Relaxed structures from a DFT study of these cases:
- the reaction Mo(NtBu)2(NMe2)2 → MoC12H30N4* (in which the surface's N-Si bond parts; Mo(NtBu)2(NMe2)2 = bis(tert-butylimido)bis(dimethylamido)molybdenum) on amorphous Si3N4 with 4.3 NH2 and 4.3 NH per nm²
- the reaction N-H* + Mo(NtBu)2(NMe2)2 → N-Mo(NtBu)(NHtBu)(NMe2)2* (Mo(NtBu)2(NMe2)2 = bis(tert-butylimido)bis(dimethylamido)molybdenum) on amorphous Si3N4 with 4.3 NH2 and 4.3 NH per nm²
- the reaction N-H* + Mo(NtBu)2(NMe2)2 → N-Mo(NtBu)2(NMe2)* + HNMe2 (Mo(NtBu)2(NMe2)2 = bis(tert-butylimido)bis(dimethylamido)molybdenum) on amorphous Si3N4 with 4.3 NH2 and 4.3 NH per nm²
- bis(tert-butylimido)bis(dimethylamido)molybdenum adsorbed on amorphous Si3N4 with 4.3 NH2 and 4.3 NH per nm²

They can include metastable forms and reference structures, such as a clean host or a free molecule. Learned potentials proposed many of the starting structures, and made any amorphous part.

A slab (H56N92Si62), relaxed in r2SCAN+rVV10 with the first 78 atoms held:
210
Lattice="14.8504 0 0 -0.2059 15.6823 0 0 0 32.5" pbc="T T F"
H 13.02 4.703 6
H 5.492 12.544 6
H 11.577 2.737 6.169
H 2.224 5.796 6.18
H 4.048 10.578 6.169
H 9.546 13.637 6.18
H 4.895 0.087 6.398
H 6.408 2.757 6.418
H 12.217 7.928 6.398
H 13.73 10.598 6.418
H 0.223 4.558 6.589
H 7.545 12.399 6.589
H 4.157 3.87 6.727
H 11.479 11.711 6.727
H 0.017 7.137 6.786
H 7.34 14.978 6.786
Si 12.192 3.86 6.898
Si 4.664 11.701 6.898
H 9.923 7.277 7.009
H 2.395 15.118 7.009
H 13.265 0.943 7.179
H 5.736 8.784 7.179
N 12.342 7.451 7.282
N 4.814 15.292 7.282
H 1.965 1.413 7.474
N 8.97 2.868 7.483
N 0.587 4.529 7.536
Si 2.178 5.07 7.478
H 9.287 9.254 7.474
N 1.441 10.709 7.483
N 7.909 12.37 7.536
Si 9.501 12.911 7.478
N 3.631 4.099 7.553
H 8.647 6.42 7.608
H 5.314 6.986 7.606
N 10.953 11.94 7.553
H 1.118 14.262 7.608
H 12.636 14.827 7.606
Si 7.124 2.7 7.714
N 10.98 4.927 7.706
Si 14.446 10.541 7.714
N 3.452 12.768 7.706
N 5.484 6.014 7.828
N 12.807 13.855 7.828
Si 10.975 6.671 7.867
Si 13.918 7.426 7.882
Si 3.447 14.512 7.867
Si 6.389 15.267 7.882
N 8.33 5.551 8.019
N 0.802 13.392 8.019
N 13.073 3.293 8.275
N 5.545 11.134 8.275
N 2.119 1.667 8.433
Si 9.514 4.366 8.401
N 9.441 9.508 8.433
Si 1.986 12.207 8.401
N 6.909 1.189 8.522
Si 13.011 1.568 8.501
N 14.232 9.03 8.522
Si 5.483 9.409 8.501
Si 4.238 5.205 8.707
Si 11.56 13.046 8.707
Si 14.318 4.451 8.774
Si 6.811 5.541 8.783
N 2.79 6.118 8.839
Si 6.79 12.292 8.774
Si 14.133 13.382 8.783
N 10.112 13.959 8.839
Si 9.845 1.893 8.914
N 6.641 3.792 8.904
Si 2.317 9.735 8.914
N 13.963 11.633 8.904
N 11.346 1.037 8.985
N 3.818 8.878 8.985
N 14.023 6.166 9.137
N 6.495 14.007 9.137
N 10.729 7.092 9.543
N 3.201 14.934 9.543
Si 3.139 1.026 9.629
N 14.387 1.173 9.564
Si 0.964 2.196 9.617
Si 10.451 8.86 9.638
N 6.854 9.006 9.561
Si 8.278 10.029 9.611
N 9.86 3.392 9.788
Si 2.896 7.545 9.84
N 2.324 11.233 9.79
Si 10.224 15.385 9.841
N 9.028 0.708 9.891
N 1.494 8.559 9.899
N 4.625 1.681 9.999
Si 5.543 3.095 10.039
N 0.45 3.794 9.997
N 11.929 9.535 9.991
Si 12.846 10.936 10.01
N 7.768 11.63 9.993
Si 7.383 1.085 10.216
Si 14.688 8.916 10.219
N 4.678 4.534 10.343
N 6.423 6.383 10.316
N 11.999 12.379 10.341
N 13.743 14.233 10.303
N 2.149 1.865 10.808
Si 13.797 6.334 10.82
N 9.445 9.691 10.812
Si 6.278 14.183 10.824
Si 14.514 0.033 10.895
Si 6.986 7.87 10.9
N 6.788 2.481 11.096
Si 11.03 6.289 11.113
N 14.012 10.292 11.14
Si 3.505 14.101 11.099
N 13.668 7.937 11.229
N 6.362 0.109 11.256
N 12.505 5.33 11.279
N 4.989 13.164 11.268
Si 10.191 3.428 11.449
Si 5.724 5.366 11.511
N 3.509 7.365 11.458
Si 2.655 11.261 11.454
Si 13.078 13.192 11.488
N 10.833 15.203 11.466
Si 4.93 1.013 11.616
Si 0.706 4.339 11.622
N 0.393 5.975 11.599
N 8.423 7.305 11.63
Si 12.295 8.914 11.631
Si 8.026 12.17 11.616
N 7.726 13.811 11.597
N 0.9 15.148 11.61
N 11.714 2.664 11.829
N 9.964 5.108 11.761
N 4.18 10.5 11.825
N 2.442 12.938 11.759
N 11.081 7.723 12.141
N 3.55 15.512 12.141
N 2.309 4.324 12.238
N 9.633 12.146 12.227
N 13.683 0.732 12.271
Si 11.931 0.949 12.274
Si 2.691 2.659 12.263
N 6.151 8.58 12.264
Si 4.402 8.783 12.271
Si 9.981 10.469 12.276
N 14.518 12.573 12.318
Si 12.739 3.984 12.401
N 7.167 4.75 12.376
Si 8.523 5.778 12.43
Si 5.209 11.819 12.394
Si 1.002 13.618 12.413
N 9.09 2.66 12.513
Si 7.45 3.068 12.541
Si 3.103 5.917 12.547
H 0.488 6.466 12.48
N 1.557 10.516 12.532
Si 10.436 13.731 12.528
H 7.831 14.289 12.483
N 4.339 2.333 12.586
N 14.401 3.457 12.577
Si -0.089 10.881 12.563
N 6.871 11.297 12.576
N 11.628 10.155 12.691
Si 2.142 0.113 12.838
H 12.079 11.055 12.829
N 4.755 5.658 12.893
Si 9.466 7.949 12.855
N 12.079 13.361 12.861
H 1.94 9.792 13.132
Si 14.693 1.877 13.224
H 9.513 2.088 13.236
Si 7.15 9.712 13.227
N 1.618 1.696 13.315
N 8.918 9.526 13.328
H 4.803 2.611 13.444
H 5.092 5.204 13.73
H 12.497 13.329 13.777
N 11.318 0.939 13.902
N 2.179 6.435 13.889
N 9.007 6.626 13.887
N 3.766 8.768 13.888
N 9.545 14.273 13.881
N 1.461 14.475 13.871
N 6.748 2.501 14.028
N 12.319 4.571 13.961
N 14.182 10.161 14
N 4.789 12.413 13.955
H 11.421 5.016 14.076
H 3.87 12.815 14.068
H 9.439 15.242 14.132
H 6.817 1.51 14.226
H 2.068 7.4 14.154
H 13.212 10.024 14.231
H 1.524 5.805 14.321
H 11.485 0.088 14.427
H 11.753 1.694 14.424
H 3.954 7.923 14.415
H 4.152 9.545 14.415
H 8.945 13.637 14.379
H 9.572 6.247 14.632
H 2.014 14.097 14.626
H 5.035 11.826 14.741
N 14.044 1.817 14.83
H 7.05 3.013 14.846
H 12.559 3.997 14.757
N 6.493 9.653 14.828
H -0.075 10.175 14.814
H 13.918 0.873 15.175
H 6.319 8.71 15.154
H 14.631 2.307 15.496
H 7.096 10.104 15.506

A slab (H56N92Si62), relaxed in r2SCAN+rVV10 with the first 78 atoms held:
210
Lattice="14.8504 0 0 -0.2059 15.6823 0 0 0 32.5" pbc="T T F"
H 13.02 4.703 6
H 5.492 12.544 6
H 11.577 2.737 6.169
H 2.224 5.796 6.18
H 4.048 10.578 6.169
H 9.546 13.637 6.18
H 4.895 0.087 6.398
H 6.408 2.757 6.418
H 12.217 7.928 6.398
H 13.73 10.598 6.418
H 0.223 4.558 6.589
H 7.545 12.399 6.589
H 4.157 3.87 6.727
H 11.479 11.711 6.727
H 0.017 7.137 6.786
H 7.34 14.978 6.786
Si 12.192 3.86 6.898
Si 4.664 11.701 6.898
H 9.923 7.277 7.009
H 2.395 15.118 7.009
H 13.265 0.943 7.178
H 5.736 8.784 7.178
N 12.342 7.451 7.282
N 4.814 15.292 7.282
H 1.965 1.413 7.474
N 8.97 2.868 7.483
N 0.587 4.529 7.536
Si 2.178 5.07 7.478
H 9.287 9.254 7.474
N 1.441 10.709 7.483
N 7.909 12.37 7.536
Si 9.501 12.911 7.478
N 3.631 4.099 7.553
H 8.647 6.42 7.608
H 5.314 6.986 7.606
N 10.953 11.94 7.553
H 1.118 14.262 7.608
H 12.636 14.827 7.606
Si 7.124 2.7 7.714
N 10.98 4.927 7.706
Si 14.446 10.541 7.714
N 3.452 12.768 7.706
N 5.484 6.014 7.828
N 12.807 13.855 7.828
Si 10.975 6.671 7.867
Si 13.918 7.426 7.882
Si 3.447 14.512 7.867
Si 6.389 15.267 7.882
N 8.33 5.551 8.019
N 0.802 13.392 8.019
N 13.073 3.293 8.276
N 5.545 11.134 8.276
N 2.119 1.667 8.433
Si 9.514 4.366 8.401
N 9.441 9.508 8.433
Si 1.986 12.207 8.401
N 6.909 1.189 8.522
Si 13.011 1.568 8.501
N 14.232 9.03 8.522
Si 5.483 9.41 8.501
Si 4.238 5.205 8.708
Si 11.56 13.046 8.708
Si 14.318 4.451 8.774
Si 6.811 5.541 8.783
N 2.79 6.118 8.84
Si 6.79 12.292 8.774
Si 14.133 13.382 8.783
N 10.112 13.959 8.84
Si 9.845 1.893 8.914
N 6.641 3.792 8.904
Si 2.317 9.734 8.914
N 13.964 11.633 8.904
N 11.346 1.037 8.985
N 3.818 8.878 8.985
N 14.023 6.166 9.137
N 6.495 14.007 9.137
N 10.729 7.092 9.543
N 3.201 14.934 9.543
Si 3.162 1.045 9.634
N 14.381 1.146 9.569
Si 0.951 2.166 9.619
N 6.867 8.945 9.567
Si 10.453 8.854 9.637
Si 8.266 10.002 9.617
N 9.854 3.4 9.783
Si 2.97 7.55 9.789
N 2.321 11.225 9.781
Si 10.211 15.389 9.842
N 9.017 0.72 9.885
N 0.451 3.773 10.014
N 1.541 8.541 9.954
N 11.942 9.513 9.978
Si 12.853 10.918 10.001
N 7.76 11.609 9.992
N 4.625 1.759 10.061
Si 5.551 3.202 10.114
Si 7.376 1.161 10.234
Si 14.716 8.882 10.212
N 4.524 4.579 10.285
N 12.002 12.358 10.338
N 13.75 14.21 10.307
N 6.459 6.289 10.417
N 2.105 1.789 10.825
Si 13.836 6.296 10.838
N 9.439 9.657 10.821
Si 6.313 14.223 10.827
Si 14.528 0.002 10.913
Si 7.082 7.799 10.954
Si 11.033 6.258 11.129
N 14.025 10.25 11.124
Si 3.527 14.105 11.102
N 6.793 2.596 11.171
N 3.973 7.388 11.197
N 13.714 7.902 11.234
N 6.375 0.155 11.263
N 12.531 5.301 11.298
Si 4.998 5.906 11.298
N 5.032 13.203 11.311
Si 10.177 3.368 11.437
Si 2.689 11.238 11.429
Si 13.086 13.16 11.482
N 10.841 15.191 11.456
N 0.432 5.9 11.637
Si 12.336 8.895 11.611
Si 8.045 12.186 11.601
N 7.767 13.834 11.571
N 0.895 15.064 11.642
Si 4.938 1.038 11.666
Si 0.676 4.251 11.671
N 2.48 12.907 11.738
N 11.712 2.61 11.759
N 10.002 5.042 11.838
N 8.476 7.211 11.761
N 4.228 10.502 11.762
N 11.132 7.711 12.128
Si 4.562 8.803 12.175
N 9.656 12.148 12.2
N 3.546 15.509 12.163
N 13.687 0.687 12.284
Si 11.945 0.918 12.259
Si 2.62 2.427 12.345
N 6.284 8.625 12.275
Si 10.01 10.471 12.264
N 14.522 12.507 12.298
N 9.13 2.459 12.43
Si 12.709 3.896 12.373
N 2.208 4.069 12.446
Si 5.237 11.799 12.377
Si 1.014 13.525 12.396
H 0.59 6.46 12.462
N 1.596 10.5 12.529
Si -0.068 10.827 12.545
Si 10.458 13.727 12.519
H 7.941 14.309 12.453
N 14.358 3.38 12.595
N 6.899 11.335 12.593
Si 7.533 2.936 12.706
Si 8.655 5.732 12.682
N 11.661 10.148 12.661
N 4.286 2.236 12.753
H 4.74 3.143 12.848
H 12.114 11.042 12.824
N 4.76 5.433 12.914
Si 9.549 7.961 12.9
N 12.098 13.336 12.859
Si 1.924 15.651 12.898
H 1.922 9.674 13.019
N 7.469 4.602 13.078
Si 3.16 5.275 13.143
H 9.583 1.953 13.183
Si 14.669 1.808 13.307
Si 7.234 9.754 13.29
N 1.568 1.512 13.384
H 6.573 4.987 13.392
N 8.987 9.542 13.352
N 3.858 8.643 13.765
H 12.528 13.397 13.768
N 9.529 14.307 13.829
N 11.37 0.974 13.904
N 1.486 14.308 13.893
H 6.827 1.057 13.953
N 12.189 4.203 14.006
N 9.228 6.697 14.014
N 14.223 10.076 13.974
N 4.683 12.077 14.003
N 6.979 2.05 14.065
H 11.303 4.686 14.093
H 3.717 12.374 14.069
H 13.248 9.975 14.211
H 9.666 15.248 14.174
H 11.501 1.909 14.283
N 2.279 6.15 14.255
H 4.406 7.98 14.308
H 3.924 9.531 14.256
H 11.794 0.312 14.542
H 2.535 7.108 14.467
H 5.252 12.724 14.537
H 9.166 13.657 14.507
H 6.243 2.435 14.638
H 12.874 4.668 14.587
H 1.372 5.858 14.58
H 2.075 13.896 14.601
H 9.776 6.396 14.802
H -0.042 10.132 14.793
N 6.677 9.658 14.906
N 14.237 1.833 14.952
H 5.962 10.31 15.195
H 13.35 2.164 15.289
H 14.707 1.216 15.594
H 7.39 9.554 15.611

A slab (C12H86MoN96Si62), relaxed in r2SCAN+rVV10 with the first 78 atoms held:
257
Lattice="14.8504 0 0 -0.2059 15.6823 0 0 0 32.5" pbc="T T F"
H 13.02 4.703 6
H 5.492 12.544 6
H 11.577 2.737 6.169
H 2.224 5.796 6.18
H 4.048 10.578 6.169
H 9.546 13.637 6.18
H 4.895 0.087 6.398
H 6.408 2.757 6.418
H 12.217 7.928 6.398
H 13.73 10.598 6.418
H 0.223 4.558 6.589
H 7.545 12.399 6.589
H 4.157 3.87 6.727
H 11.479 11.711 6.727
H 0.017 7.137 6.786
H 7.34 14.978 6.786
Si 12.192 3.86 6.898
Si 4.664 11.701 6.898
H 9.923 7.277 7.009
H 2.395 15.118 7.009
H 13.265 0.943 7.178
H 5.736 8.784 7.178
N 12.342 7.451 7.282
N 4.814 15.292 7.282
H 1.965 1.413 7.474
N 8.97 2.868 7.483
N 0.587 4.529 7.536
Si 2.178 5.07 7.478
H 9.287 9.254 7.474
N 1.441 10.709 7.483
N 7.909 12.37 7.536
Si 9.501 12.911 7.478
N 3.631 4.099 7.553
H 8.647 6.42 7.608
H 5.314 6.986 7.606
N 10.953 11.94 7.553
H 1.118 14.262 7.608
H 12.636 14.827 7.606
Si 7.124 2.7 7.714
N 10.98 4.927 7.706
Si 14.446 10.541 7.714
N 3.452 12.768 7.706
N 5.484 6.014 7.828
N 12.807 13.855 7.828
Si 10.975 6.671 7.867
Si 13.918 7.426 7.882
Si 3.447 14.512 7.867
Si 6.389 15.267 7.882
N 8.33 5.551 8.019
N 0.802 13.392 8.019
N 13.073 3.293 8.275
N 5.545 11.134 8.275
N 2.119 1.667 8.433
Si 9.514 4.366 8.401
N 9.441 9.508 8.433
Si 1.986 12.207 8.401
N 6.909 1.189 8.522
Si 13.011 1.568 8.501
N 14.232 9.03 8.522
Si 5.483 9.41 8.501
Si 4.238 5.205 8.708
Si 11.56 13.046 8.708
Si 14.318 4.451 8.774
Si 6.811 5.541 8.783
N 2.79 6.118 8.839
Si 6.79 12.292 8.774
Si 14.133 13.382 8.783
N 10.112 13.959 8.839
Si 9.845 1.893 8.914
N 6.641 3.792 8.904
Si 2.317 9.734 8.914
N 13.964 11.633 8.904
N 11.346 1.037 8.985
N 3.818 8.878 8.985
N 14.023 6.166 9.137
N 6.495 14.007 9.137
N 10.729 7.092 9.543
N 3.201 14.934 9.543
Si 3.163 1.046 9.627
N 14.379 1.144 9.567
Si 0.951 2.165 9.615
N 6.867 8.943 9.571
Si 10.464 8.86 9.624
Si 8.269 10 9.622
N 9.866 3.4 9.784
Si 2.992 7.555 9.772
N 2.335 11.221 9.782
Si 10.207 15.389 9.835
N 9.015 0.723 9.888
N 1.545 8.52 9.945
N 4.63 1.753 10.043
N 0.465 3.77 10.014
N 11.955 9.51 9.979
Si 12.868 10.923 10.029
N 7.757 11.607 9.997
Si 5.542 3.207 10.118
Si 7.372 1.16 10.234
Si 14.729 8.899 10.202
N 4.506 4.573 10.286
N 11.997 12.356 10.335
N 13.734 14.207 10.311
N 6.435 6.274 10.425
N 2.107 1.789 10.818
Si 13.83 6.299 10.85
N 9.465 9.672 10.811
Si 6.295 14.222 10.822
Si 7.064 7.778 10.945
Si 14.316 15.678 10.903
Si 11.034 6.236 11.116
N 14.113 10.281 11.082
Si 3.509 14.1 11.094
N 6.785 2.593 11.18
N 3.974 7.405 11.184
N 13.722 7.92 11.231
N 6.369 0.154 11.261
N 12.537 5.291 11.285
Si 4.95 5.897 11.328
N 5.013 13.201 11.292
Si 10.191 3.367 11.444
Si 2.699 11.238 11.436
N 10.832 15.189 11.447
H 1.155 6.494 11.506
Si 13.043 13.182 11.499
Si 4.921 1.022 11.645
Si 12.299 8.846 11.587
Si 8.044 12.193 11.601
N 7.747 13.836 11.568
N 0.889 15.065 11.629
Si 0.714 4.243 11.689
N 0.376 5.885 11.731
N 8.475 7.223 11.742
N 2.46 12.908 11.733
N 11.726 2.606 11.78
N 10.002 5.042 11.832
N 4.248 10.52 11.788
N 11.132 7.67 12.124
Si 4.56 8.811 12.155
Si 10.044 10.508 12.236
N 9.654 12.17 12.197
N 3.534 15.499 12.152
N 13.679 0.681 12.275
Si 11.931 0.905 12.257
Si 2.618 2.436 12.33
N 6.283 8.611 12.277
N 14.484 12.537 12.334
N 9.139 2.48 12.444
Si 12.72 3.916 12.385
Si 5.246 11.845 12.402
Si 0.996 13.532 12.395
H 7.896 14.32 12.447
N 2.227 4.069 12.505
N 11.697 10.178 12.547
N 1.588 10.492 12.512
Si -0.068 10.867 12.522
Si 10.439 13.751 12.531
N 14.37 3.385 12.592
N 6.91 11.339 12.604
N 4.28 2.214 12.723
Si 7.535 2.954 12.692
Si 8.659 5.748 12.668
H 4.77 3.088 12.895
N 4.756 5.44 12.932
Si 9.549 7.982 12.872
N 12.09 13.489 12.889
Si 1.916 15.654 12.884
N 7.48 4.618 13.075
Si 14.649 1.797 13.249
H 9.6 1.925 13.159
H 1.969 9.812 13.16
Si 7.24 9.753 13.238
H 6.541 4.989 13.295
N 9.006 9.574 13.325
N 1.548 1.511 13.361
H 12.141 10.451 13.418
Si 3.233 5.111 13.483
H 1.196 6.266 13.469
N 3.825 8.635 13.73
H 12.421 13.018 13.719
N 11.329 0.893 13.89
H 2.4 7.319 13.907
N 1.476 14.318 13.889
N 9.492 14.271 13.857
H 6.626 1.161 14.015
N 6.85 2.144 14.044
N 12.25 4.44 13.961
N 2.074 6.35 13.988
N 9.22 6.726 14.003
N 14.081 10.329 14.015
N 4.776 12.387 13.968
H 11.28 4.695 14.084
H 3.851 12.78 14.064
H 4.208 7.82 14.203
H 14.073 9.335 14.196
H 9.444 15.225 14.175
H 4.07 9.434 14.308
H 8.891 13.626 14.342
H 11.55 0.043 14.398
H 11.753 1.656 14.409
H 13.472 6.85 14.483
H 2.062 13.905 14.598
H 12.56 3.831 14.707
H 9.832 6.423 14.745
H 0.168 7.709 14.694
H 5.001 11.775 14.741
N 6.555 9.668 14.829
H 14.466 10.792 14.829
N 14.005 1.808 14.862
H 7.216 2.398 14.949
H 4.067 2.514 15.088
N 3.44 4.537 15.243
C 14.219 7.187 15.216
H 6.5 8.714 15.169
H 13.95 0.889 15.286
H 2.321 2.73 15.258
H 5.553 4.37 15.372
H 14.559 2.396 15.479
H 7.083 10.199 15.512
C 3.29 3.105 15.58
H 4.941 6.019 15.556
C 4.748 4.976 15.797
H 13.733 7.901 15.901
N 14.747 6.055 15.956
H 2.311 9.891 15.999
H 12.779 5.41 16.235
Mo 1.835 5.813 16.235
H 4.618 8.989 16.56
H 3.375 2.991 16.66
N 2.49 7.359 16.73
C 13.709 5.5 16.805
H 4.729 4.856 16.883
C 2.017 9.701 17.033
H 0.941 9.513 17.055
H 13.993 4.516 17.172
N 1.704 4.749 17.624
C 2.771 8.481 17.584
C 4.28 8.745 17.568
H 2.231 10.59 17.632
H 13.51 6.153 17.67
H 1.769 2.053 17.863
H 4.822 7.862 17.915
H 0.132 2.625 18.216
H 4.525 9.584 18.223
C 1.156 2.58 18.594
H 3.783 3.389 18.73
C 1.692 3.996 18.847
H 1.238 7.956 19.018
C 2.307 8.176 19.009
C 3.12 3.928 19.407
H 2.84 7.307 19.4
H 1.15 2.002 19.522
H 14.619 4.783 19.482
H 3.517 4.934 19.552
H 2.498 9.028 19.665
C 0.787 4.71 19.862
H 1.156 5.716 20.06
H 3.119 3.41 20.368
H 0.769 4.151 20.8
